Relaxed structures: I4/mmm Y2BiO2(101) on Ia-3 Dy2O3(110)

6 cells of Y2BiO2(101) on 2 of Dy2O3(110), with [13-1] along [1-1-1]; the film is strained by +1.3% and −3.3% in the plane and +0.9% along its normal. The learned potential PET-MAD placed the film on the substrate, for up to three pairs of terminations. DFT then relaxed up to 6 Å on each side of the interface, with the rest of the substrate held and the rest of the film rigid, and the same atoms of each slab alone.

The interface (24 Bi, 80 Dy, 168 O and 48 Y atoms), relaxed in r2SCAN+rVV10:
320
Lattice="9.1537 0 0 3.0512 17.2604 0 0 0 46.08" pbc="T T F"
O 5.145 0.819 6.792
Dy 1.732 5.115 6.835
O 5.414 7.994 6.803
O 2.094 9.449 6.792
Dy 7.834 13.746 6.835
O 11.516 16.624 6.803
O 3.921 5.131 6.874
O 10.023 13.761 6.874
Dy 4.372 2.923 7.037
O 8.72 5.513 7
Dy 10.474 11.553 7.037
O 5.668 14.143 7
O 2.042 3.065 7.124
Dy 7.404 7.255 7.053
O 8.145 11.695 7.124
Dy 4.353 15.885 7.053
Dy 7.298 1.181 7.213
O 6.482 3.267 7.188
Dy 4.247 9.812 7.213
O 3.431 11.897 7.188
Dy 4.388 6.594 8.418
O 8.396 8.537 8.422
Dy 10.49 15.224 8.418
O 5.345 17.167 8.422
O 2.034 6.392 8.548
O 8.136 15.023 8.548
O 8.664 2.267 8.706
Dy 7.659 4.277 8.672
Dy 10.652 8.612 8.738
O 5.612 10.897 8.706
Dy 4.607 12.907 8.672
Dy 7.601 17.242 8.738
O 6.594 6.322 8.825
O 3.543 14.952 8.825
Dy 1.683 2.012 9.024
Dy 7.786 10.642 9.024
O 6.784 0.093 9.073
O 4.015 2.174 9.063
O 3.733 8.723 9.073
O 10.118 10.804 9.063
Dy 7.825 7.393 10.439
Dy 4.774 16.023 10.439
O 6.587 3.245 10.487
O 4.064 5.603 10.464
O 3.535 11.875 10.487
O 10.166 14.234 10.464
Dy 7.806 1.363 10.65
O 8.679 5.253 10.57
Dy 4.755 9.993 10.65
O 5.628 13.883 10.57
O 2.048 3.466 10.736
Dy 1.725 5.671 10.666
O 8.15 12.096 10.736
Dy 7.827 14.301 10.666
O 0.847 0.788 10.826
O 9.987 7.826 10.809
O 6.949 9.418 10.826
O 6.936 16.456 10.809
Dy 4.392 3.39 10.888
Dy 10.495 12.021 10.888
O 3.904 8.624 12.201
O 10.006 17.254 12.201
Dy 7.431 4.454 12.28
O 6.83 6.708 12.289
Dy 4.38 13.084 12.28
O 3.779 15.338 12.289
O 3.779 1.839 12.432
O 9.881 10.47 12.432
Dy 1.526 2.158 12.521
Dy 4.577 6.473 12.521
Dy 7.628 10.788 12.521
Dy 10.679 15.103 12.521
O 8.427 2.476 12.609
O 5.375 11.106 12.609
O 5.25 4.321 12.84
O 2.324 6.237 12.752
Dy 1.722 8.491 12.761
O 11.353 12.951 12.84
O 8.427 14.867 12.752
Dy 7.825 17.121 12.761
Dy 7.825 0.94 14.148
Dy 4.774 9.57 14.148
O 2.199 3.51 14.224
O 8.301 5.114 14.234
O 8.301 12.14 14.224
O 5.25 13.744 14.234
O 0.997 0.856 14.312
O 7.099 9.486 14.312
Dy 4.38 2.958 14.389
Dy 7.431 7.273 14.389
Dy 10.483 11.589 14.389
Dy 4.38 15.904 14.389
O 5.106 7.374 14.544
O 9.629 7.698 14.466
O 11.208 16.004 14.544
O 6.577 16.328 14.466
O 5.628 1.086 14.554
Dy 1.329 5.533 14.63
O 2.576 9.716 14.554
Dy 7.431 14.163 14.63
O 5.375 4.233 15.938
O 2.324 12.863 15.938
O 8.157 2.113 16.026
Dy 1.329 2.297 16.017
O 5.106 10.743 16.026
Dy 7.431 10.927 16.017
O 2.576 6.612 16.169
O 8.679 15.242 16.169
Dy 4.577 0 16.258
O 3.526 2.018 16.346
Dy 7.628 4.315 16.258
Dy 1.526 8.63 16.258
O 9.629 10.648 16.346
Dy 4.577 12.945 16.258
Dy 4.774 6.334 16.498
O 7.099 6.518 16.489
Dy 10.876 14.964 16.498
O 4.048 15.148 16.489
O 9.881 4.397 16.577
O 6.83 13.028 16.577
Dy 4.774 3.097 17.885
Dy 10.876 11.727 17.885
O 5.628 0.932 18.049
O 0.997 1.256 17.971
O 9.629 7.545 17.961
O 2.576 9.563 18.049
O 7.099 9.887 17.971
O 6.577 16.175 17.961
Dy 7.825 1.357 18.126
Dy 1.722 5.672 18.126
Dy 4.774 9.987 18.126
Dy 7.825 14.302 18.126
O 5.106 7.774 18.203
O 11.208 16.404 18.203
O 6.955 3.516 18.281
O 3.904 5.12 18.291
O 3.904 12.146 18.281
O 10.006 13.75 18.291
Dy 7.431 7.691 18.367
Dy 4.38 16.321 18.367
O 6.96 12.917 19.629
O 0.839 4.337 19.722
Dy 10.481 8.76 19.734
O 9.876 10.998 19.743
Dy 4.365 0.149 19.765
O 3.756 2.412 19.751
O 3.768 14.791 19.895
Dy 1.511 2.148 20.01
O 6.844 6.165 19.952
Dy 4.575 6.456 20.004
Dy 7.637 10.79 19.98
Dy 10.686 15.128 19.987
O 8.432 15.44 20.042
O 2.326 6.783 20.095
O 8.403 1.927 20.239
O 5.399 10.548 20.192
Dy 4.799 12.843 20.16
O 2.174 0.001 20.318
Dy 7.823 4.159 20.281
O 8.309 8.631 20.364
Dy 7.849 13.916 21.576
O 5.224 0.844 21.709
Dy 1.736 5.265 21.674
O 5.258 7.793 21.733
O 2.233 9.391 21.66
O 10.147 13.766 21.705
O 11.325 16.432 21.744
O 4.032 5.234 21.84
Dy 10.515 11.597 21.817
Dy 4.389 2.987 21.852
Dy 7.435 7.263 21.907
O 3.597 11.975 21.881
O 5.647 14.072 21.93
Dy 4.347 15.914 21.946
O 2.053 3.09 22.021
O 6.578 3.445 22.034
Dy 4.413 9.822 22.042
O 8.139 11.687 22.014
O 8.689 5.408 22.136
Dy 7.423 1.24 22.181
O 2.256 0.016 23.343
O 8.151 15.127 23.317
Dy 10.373 15.189 23.444
Dy 4.411 6.693 23.529
Dy 4.698 12.873 23.499
O 8.71 2.418 23.563
O 8.35 8.565 23.634
O 2.098 6.361 23.693
Dy 1.548 8.68 23.672
O 5.687 10.856 23.664
Dy 7.516 17.188 23.68
Dy 7.697 4.354 23.827
O 6.547 6.315 23.802
O 10.125 10.766 23.764
O 3.438 14.671 23.774
O 6.776 0.019 23.929
Dy 1.65 2.004 23.902
O 3.992 2.241 23.855
O 3.727 8.782 23.921
Dy 7.971 10.711 23.939
O 3.785 12.27 25.424
Y 7.561 7.488 25.463
Y 4.473 10.176 25.501
O 8.655 5.56 25.597
Y 1.65 5.442 25.733
O 2.083 3.253 25.766
O 10.435 15.039 25.789
O 4.743 0.425 25.903
Y 4.29 2.614 25.921
O 5.878 8.666 25.961
Y 3.345 14.312 25.982
Y 10.01 17.233 26.038
Bi 4.808 5.497 26.988
Bi 1.832 8.546 26.98
Bi 8.567 11.363 27.124
Bi 7.277 2.794 27.27
Bi 6.46 14.019 27.317
Bi 3.857 17.127 27.394
O 1.114 4.984 27.841
O 7.606 7.61 27.792
O 4.741 10.482 27.818
O 3.571 2.04 27.894
O 2.558 13.495 27.863
Y 9.694 14.355 27.927
O 9.215 16.461 27.912
Y 1.558 2.842 28.032
Y 7.156 17.167 28.034
Y 5.531 8.392 28.104
Y 8.195 5.575 28.159
Y 2.794 11.375 28.283
Y 8.699 8.729 29.434
Y 6.058 11.519 29.394
Y 4.714 3.022 29.534
Y 2.21 5.933 29.526
Y 3.679 14.515 29.539
Y 7.269 0.145 29.565
O 6.617 9.414 29.726
O 5.151 0.861 29.77
O 2.616 3.765 29.757
O 9.255 6.612 29.773
O 4.047 12.325 29.78
O 10.741 15.221 29.752
Bi 7.033 14.664 30.735
Bi 1.458 0.343 30.921
Bi 8.053 3.229 30.909
Bi 5.521 6.081 30.908
Bi 2.953 8.972 30.949
Bi 9.548 11.829 30.876
O 4.259 2.616 31.631
O 1.717 5.493 31.631
O 8.328 8.37 31.631
O 5.785 11.246 31.631
O 3.242 14.123 31.631
O 9.853 17 31.631
Y 4.726 0.487 31.928
Y 2.183 3.364 31.928
Y 8.794 6.24 31.928
Y 6.251 9.117 31.928
Y 3.709 11.994 31.928
Y 10.32 14.87 31.928
Y 8.009 0.743 33.207
Y 5.466 3.62 33.207
Y 2.923 6.496 33.207
Y 9.534 9.373 33.207
Y 6.992 12.25 33.207
Y 4.449 15.127 33.207
O 5.932 1.491 33.504
O 3.39 4.368 33.504
O 10.001 7.245 33.504
O 7.458 10.121 33.504
O 4.915 12.998 33.504
O 11.526 15.875 33.504
Bi 2.197 0.945 34.441
Bi 8.808 3.822 34.441
Bi 6.266 6.699 34.441
Bi 3.723 9.575 34.441
Bi 10.334 12.452 34.441
Bi 7.791 15.329 34.441
O 7.615 0.41 35.387
O 5.073 3.287 35.387
O 2.53 6.164 35.387
O 9.141 9.041 35.387
O 6.598 11.917 35.387
O 4.056 14.794 35.387
Y 5.497 1.109 35.611
Y 2.955 3.986 35.611
Y 9.566 6.862 35.611
Y 7.023 9.739 35.611
Y 4.48 12.616 35.611
Y 11.091 15.493 35.611
Y 8.698 1.352 37.093
Y 6.155 4.229 37.093
Y 3.612 7.106 37.093
Y 10.223 9.982 37.093
Y 7.681 12.859 37.093
Y 5.138 15.736 37.093
O 6.631 2.093 37.269
O 4.089 4.97 37.269
O 1.546 7.846 37.269
O 8.157 10.723 37.269
O 5.614 13.6 37.269
O 3.072 16.477 37.269
Bi 2.825 1.497 37.977
Bi 9.436 4.373 37.977
Bi 6.894 7.25 37.977
Bi 4.351 10.127 37.977
Bi 10.962 13.004 37.977
Bi 8.419 15.88 37.977
Y 6.056 1.581 39.217
Y 3.513 4.458 39.217
Y 10.124 7.335 39.217
Y 7.581 10.211 39.217
Y 5.039 13.088 39.217
Y 11.65 15.965 39.217
O 8.046 0.786 39.261
O 5.503 3.663 39.261
O 2.961 6.539 39.261
O 9.572 9.416 39.261
O 7.029 12.293 39.261
O 4.486 15.169 39.261

The strained slab of I4/mmm Y2BiO2(101) alone (24 Bi, 48 O and 48 Y atoms), relaxed in r2SCAN+rVV10:
120
Lattice="9.1537 0 0 3.0512 17.2604 0 0 0 26.88" pbc="T T F"
O 4.742 0.496 6.73
O 2.197 3.376 6.729
O 8.813 6.254 6.729
O 6.267 9.127 6.73
O 3.723 12.007 6.729
O 10.338 14.884 6.729
Y 4.191 2.579 6.791
Y 1.654 5.461 6.793
Y 8.265 8.337 6.793
Y 5.717 11.209 6.791
Y 3.18 14.091 6.793
Y 9.791 16.967 6.793
Bi 7.36 2.651 8.033
Bi 4.833 5.512 8.032
Bi 2.281 8.398 8.036
Bi 8.886 11.281 8.033
Bi 6.359 14.142 8.032
Bi 3.807 17.028 8.036
O 3.584 2.042 8.727
O 1.045 4.922 8.728
O 7.656 7.799 8.728
O 5.11 10.673 8.727
O 2.57 13.552 8.728
O 9.181 16.429 8.728
Y 1.525 2.792 8.864
Y 8.139 5.671 8.864
Y 5.595 8.544 8.863
Y 3.051 11.422 8.863
Y 9.665 14.301 8.864
Y 7.12 17.174 8.863
Y 7.252 0.15 10.397
Y 4.708 3.024 10.396
Y 2.167 5.902 10.397
Y 8.778 8.78 10.397
Y 6.234 11.654 10.396
Y 3.692 14.532 10.397
O 5.133 0.843 10.609
O 2.59 3.719 10.609
O 9.202 6.597 10.611
O 6.659 9.473 10.609
O 4.116 12.349 10.609
O 10.728 15.227 10.611
Bi 1.448 0.334 11.763
Bi 8.055 3.213 11.759
Bi 5.508 6.094 11.759
Bi 2.973 8.964 11.763
Bi 9.581 11.844 11.76
Bi 7.034 14.724 11.759
O 4.254 2.616 12.49
O 1.711 5.493 12.49
O 8.322 8.369 12.49
O 5.779 11.246 12.49
O 3.236 14.123 12.49
O 9.847 17 12.49
Y 4.72 0.487 12.787
Y 2.177 3.363 12.787
Y 8.788 6.24 12.787
Y 6.245 9.117 12.787
Y 3.703 11.994 12.787
Y 10.314 14.87 12.787
Y 8.003 0.743 14.066
Y 5.46 3.619 14.066
Y 2.917 6.496 14.066
Y 9.528 9.373 14.066
Y 6.986 12.25 14.066
Y 4.443 15.126 14.066
O 5.926 1.491 14.362
O 3.384 4.368 14.362
O 9.995 7.244 14.362
O 7.452 10.121 14.362
O 4.909 12.998 14.362
O 11.52 15.875 14.362
Bi 2.191 0.945 15.299
Bi 8.802 3.822 15.299
Bi 6.26 6.698 15.299
Bi 3.717 9.575 15.299
Bi 10.328 12.452 15.299
Bi 7.785 15.329 15.299
O 7.609 0.41 16.246
O 5.067 3.287 16.246
O 2.524 6.164 16.246
O 9.135 9.04 16.246
O 6.592 11.917 16.246
O 4.05 14.794 16.246
Y 5.491 1.109 16.471
Y 2.949 3.985 16.471
Y 9.56 6.862 16.471
Y 7.017 9.739 16.471
Y 4.474 12.616 16.471
Y 11.085 15.492 16.471
Y 8.692 1.352 17.952
Y 6.149 4.229 17.952
Y 3.606 7.106 17.952
Y 10.217 9.982 17.952
Y 7.675 12.859 17.952
Y 5.132 15.736 17.952
O 6.626 2.093 18.128
O 4.083 4.97 18.128
O 1.54 7.846 18.128
O 8.151 10.723 18.128
O 5.608 13.6 18.128
O 3.066 16.476 18.128
Bi 2.819 1.496 18.836
Bi 9.43 4.373 18.836
Bi 6.888 7.25 18.836
Bi 4.345 10.127 18.836
Bi 10.956 13.003 18.836
Bi 8.413 15.88 18.836
O 8.04 0.785 20.119
Y 6.05 1.581 20.076
O 5.497 3.662 20.119
Y 3.507 4.458 20.076
O 2.955 6.539 20.119
Y 10.118 7.334 20.076
O 9.566 9.416 20.119
Y 7.575 10.211 20.076
O 7.023 12.293 20.119
Y 5.033 13.088 20.076
O 4.48 15.169 20.119
Y 11.644 15.965 20.076

The interface (24 Bi, 80 Dy, 168 O and 48 Y atoms), relaxed in r2SCAN+rVV10:
320
Lattice="9.1537 0 0 3.0512 17.2604 0 0 0 46.08" pbc="T T F"
O 0.855 4.252 6.729
O 6.957 12.883 6.729
O 3.824 2.335 6.791
O 9.926 10.965 6.791
Dy 4.31 0.214 6.916
O 6.643 5.915 6.947
Dy 10.412 8.844 6.916
O 3.592 14.545 6.947
O 2.444 6.97 6.987
O 8.546 15.6 6.987
Dy 1.538 2.22 7.096
Dy 4.603 6.518 7.125
Dy 7.64 10.85 7.096
Dy 10.706 15.148 7.125
O 2.265 0.017 7.338
O 8.491 1.954 7.299
Dy 7.912 4.162 7.273
O 8.367 8.647 7.338
O 5.439 10.584 7.299
Dy 4.861 12.792 7.273
Dy 1.72 5.336 8.441
Dy 7.823 13.966 8.441
O 5.242 0.812 8.74
O 4.033 5.219 8.718
O 5.244 7.819 8.678
O 2.191 9.442 8.74
O 10.135 13.849 8.718
O 11.347 16.449 8.678
Dy 4.401 2.991 8.83
Dy 7.441 7.254 8.754
Dy 10.503 11.621 8.83
Dy 4.39 15.884 8.754
O 2.08 3.1 9.015
O 6.592 3.377 8.975
O 8.688 5.39 8.975
O 8.183 11.73 9.015
O 3.541 12.008 8.975
O 5.636 14.021 8.975
Dy 7.465 1.255 9.08
Dy 4.414 9.885 9.08
O 8.42 8.53 10.391
O 5.369 17.16 10.391
O 2.052 6.427 10.466
Dy 4.372 6.618 10.51
O 8.154 15.057 10.466
Dy 10.475 15.248 10.51
Dy 4.572 0 10.742
O 8.691 2.306 10.655
Dy 7.641 4.323 10.73
Dy 10.674 8.63 10.742
O 5.64 10.936 10.655
Dy 4.59 12.954 10.73
O 6.577 6.33 10.794
O 3.526 14.96 10.794
Dy 1.731 2.022 10.958
O 4.048 2.21 10.958
Dy 7.834 10.652 10.958
O 10.151 10.84 10.958
O 6.841 0.073 11.053
O 3.79 8.703 11.053
O 6.577 3.23 12.431
O 4.048 5.572 12.441
Dy 7.825 7.412 12.355
O 3.526 11.86 12.431
O 10.151 14.202 12.441
Dy 4.774 16.043 12.355
O 8.679 5.248 12.519
O 5.628 13.878 12.519
Dy 7.825 1.357 12.596
Dy 1.722 5.672 12.596
Dy 4.774 9.987 12.596
Dy 7.825 14.302 12.596
O 2.054 3.459 12.672
O 8.157 12.089 12.672
O 0.852 0.805 12.761
Dy 4.38 3.375 12.837
O 10.006 7.831 12.75
O 6.955 9.435 12.761
Dy 10.483 12.006 12.837
O 6.955 16.462 12.75
O 3.904 8.624 14.145
O 10.006 17.254 14.145
Dy 7.431 4.454 14.223
O 6.83 6.708 14.233
Dy 4.38 13.084 14.223
O 3.779 15.338 14.233
O 3.779 1.839 14.376
O 9.881 10.47 14.376
Dy 1.526 2.158 14.464
Dy 4.577 6.473 14.464
Dy 7.628 10.788 14.464
Dy 10.679 15.103 14.464
O 8.427 2.476 14.553
O 5.375 11.106 14.553
O 2.324 6.237 14.695
Dy 1.722 8.491 14.705
O 8.427 14.867 14.695
Dy 7.825 17.121 14.705
O 5.25 4.321 14.784
O 11.353 12.951 14.784
Dy 7.825 0.94 16.092
Dy 4.774 9.57 16.092
O 2.199 3.51 16.168
O 8.301 5.114 16.178
O 8.301 12.14 16.168
O 5.25 13.744 16.178
O 0.997 0.856 16.256
Dy 4.38 2.958 16.333
Dy 7.431 7.273 16.333
O 7.099 9.486 16.256
Dy 10.483 11.589 16.333
Dy 4.38 15.904 16.333
O 9.629 7.698 16.409
O 6.577 16.328 16.409
O 5.628 1.086 16.498
O 5.106 7.374 16.487
O 2.576 9.716 16.498
O 11.208 16.004 16.487
Dy 1.329 5.533 16.574
Dy 7.431 14.163 16.574
O 5.375 4.233 17.881
O 2.324 12.863 17.881
O 8.157 2.113 17.97
Dy 1.329 2.297 17.96
O 5.106 10.743 17.97
Dy 7.431 10.927 17.96
O 2.576 6.612 18.113
O 8.679 15.242 18.113
Dy 4.577 0 18.201
Dy 7.628 4.315 18.201
Dy 1.526 8.63 18.201
Dy 4.577 12.945 18.201
O 3.526 2.018 18.29
O 9.629 10.648 18.29
Dy 4.774 6.334 18.442
O 7.099 6.518 18.433
Dy 10.876 14.964 18.442
O 4.048 15.148 18.433
O 9.881 4.397 18.521
O 6.83 13.028 18.521
O 7.079 9.848 19.843
Dy 10.858 11.739 19.818
O 1.018 1.229 19.941
Dy 4.79 3.082 19.858
O 9.623 7.514 19.884
O 6.571 16.194 19.94
O 5.644 0.91 20.011
O 2.565 9.569 19.98
Dy 4.752 9.954 19.986
Dy 7.843 1.349 20.114
Dy 1.737 5.659 20.093
O 5.102 7.768 20.135
Dy 7.825 14.324 20.064
Dy 7.418 7.689 20.245
O 3.875 12.146 20.168
O 9.999 13.764 20.242
O 11.211 16.385 20.189
O 6.988 3.511 20.269
O 3.924 5.123 20.253
Dy 4.368 16.303 20.352
O 6.898 12.968 21.569
O 3.82 2.319 21.726
O 0.914 4.283 21.694
Dy 10.461 8.784 21.663
O 9.849 11.052 21.66
Dy 4.394 0.109 21.755
Dy 7.6 10.834 21.85
O 6.832 6.185 21.855
O 3.742 14.791 21.917
Dy 1.557 2.108 21.994
Dy 4.571 6.453 21.998
O 2.349 6.84 22.022
O 5.329 10.552 22.038
Dy 10.634 15.075 22.002
Dy 4.71 12.796 22.093
O 8.401 15.379 22.058
O 8.29 8.711 22.155
O 8.472 1.812 22.257
Dy 7.849 4.157 22.258
O 5.265 17.175 22.421
O 4.013 5.06 23.503
Dy 7.75 13.744 23.535
Dy 1.824 5.243 23.589
Dy 7.489 7.417 23.591
O 2.029 9.469 23.598
Dy 4.139 9.803 23.684
O 3.442 11.958 23.742
O 5.29 0.727 23.771
Dy 4.521 3.002 23.801
O 6.688 3.232 23.824
Dy 10.302 11.496 23.834
O 8.101 11.649 23.79
O 10.03 13.757 23.768
O 11.37 16.301 23.795
O 2.106 3.028 23.925
O 8.722 5.634 23.869
O 5.356 7.912 23.88
O 5.564 13.901 23.907
Dy 4.342 15.751 23.896
Dy 7.437 1.142 24.185
O 5.154 10.42 25.483
Y 4.676 12.585 25.511
Y 10.581 14.977 25.573
O 7.743 7.68 25.832
O 3.492 14.378 25.826
Y 4.642 0.169 25.87
O 4.121 2.324 25.94
O 1.47 5.058 25.907
Y 1.939 2.862 26.044
Y 8.448 5.49 26.027
O 9.837 17.028 25.971
Y 5.67 8.443 26.131
Bi 7.405 14.249 26.893
Bi 4.586 17.248 27.072
Bi 9.72 11.54 27.209
Bi 8.087 2.748 27.365
Bi 5.371 5.708 27.645
Bi 2.655 8.817 27.559
O 4.46 12.349 27.826
O 9.147 6.329 27.895
Y 8.598 8.432 27.916
O 6.602 9.352 27.89
O 10.829 15.094 27.861
O 5.14 0.611 27.951
O 2.626 3.521 28.001
Y 2.074 5.629 28.072
Y 3.74 14.443 28.142
Y 4.661 2.738 28.151
Y 10.274 17.184 28.187
Y 6.425 11.488 28.371
Y 3.166 11.328 29.482
Y 9.706 14.073 29.52
Y 1.483 2.538 29.618
Y 8.085 5.425 29.626
Y 5.558 8.328 29.632
Y 7.07 16.9 29.594
O 3.583 1.8 29.849
O 1.041 4.718 29.835
O 7.673 7.629 29.799
O 2.657 13.423 29.804
O 9.172 16.191 29.834
O 5.179 10.522 29.851
Bi 2.205 8.18 30.735
Bi 4.745 5.25 30.919
Bi 8.826 11.024 30.932
Bi 7.312 2.332 30.988
Bi 6.313 13.864 30.953
Bi 3.768 16.721 30.95
O 4.484 0.077 31.707
O 1.941 2.954 31.707
O 8.552 5.831 31.707
O 6.009 8.708 31.707
O 3.467 11.584 31.707
O 10.078 14.461 31.707
Y 4.018 2.207 32.004
Y 1.475 5.083 32.004
Y 8.086 7.96 32.004
Y 5.543 10.837 32.004
Y 3.001 13.714 32.004
Y 9.611 16.59 32.004
Y 0.735 1.951 33.283
Y 7.346 4.827 33.283
Y 4.803 7.704 33.283
Y 2.26 10.581 33.283
Y 8.871 13.458 33.283
Y 6.328 16.334 33.283
O 2.811 1.202 33.58
O 9.422 4.079 33.58
O 6.879 6.956 33.58
O 4.337 9.833 33.58
O 10.948 12.709 33.58
O 8.405 15.586 33.58
Bi 6.546 1.748 34.517
Bi 4.003 4.625 34.517
Bi 1.46 7.502 34.517
Bi 8.072 10.379 34.517
Bi 5.529 13.255 34.517
Bi 2.986 16.132 34.517
O 1.128 2.283 35.463
O 7.739 5.16 35.463
O 5.196 8.037 35.463
O 2.654 10.914 35.463
O 9.264 13.79 35.463
O 6.722 16.667 35.463
Y 3.246 1.585 35.688
Y 9.857 4.461 35.688
Y 7.314 7.338 35.688
Y 4.772 10.215 35.688
Y 11.383 13.092 35.688
Y 8.84 15.968 35.688
Y 9.199 1.341 37.169
Y 6.657 4.218 37.169
Y 4.114 7.095 37.169
Y 10.725 9.972 37.169
Y 8.182 12.848 37.169
Y 5.639 15.725 37.169
O 2.112 0.601 37.345
O 8.723 3.477 37.345
O 6.18 6.354 37.345
O 3.637 9.231 37.345
O 10.248 12.108 37.345
O 7.706 14.984 37.345
Bi 5.918 1.197 38.053
Bi 3.375 4.074 38.053
Bi 9.986 6.95 38.053
Bi 7.444 9.827 38.053
Bi 4.901 12.704 38.053
Bi 11.512 15.581 38.053
Y 2.687 1.112 39.293
O 0.697 1.908 39.337
Y 9.298 3.989 39.293
O 7.308 4.785 39.337
Y 6.756 6.866 39.293
O 4.765 7.661 39.337
Y 4.213 9.743 39.293
O 2.223 10.538 39.337
Y 10.824 12.619 39.293
O 8.834 13.415 39.337
Y 8.281 15.496 39.293
O 6.291 16.291 39.337
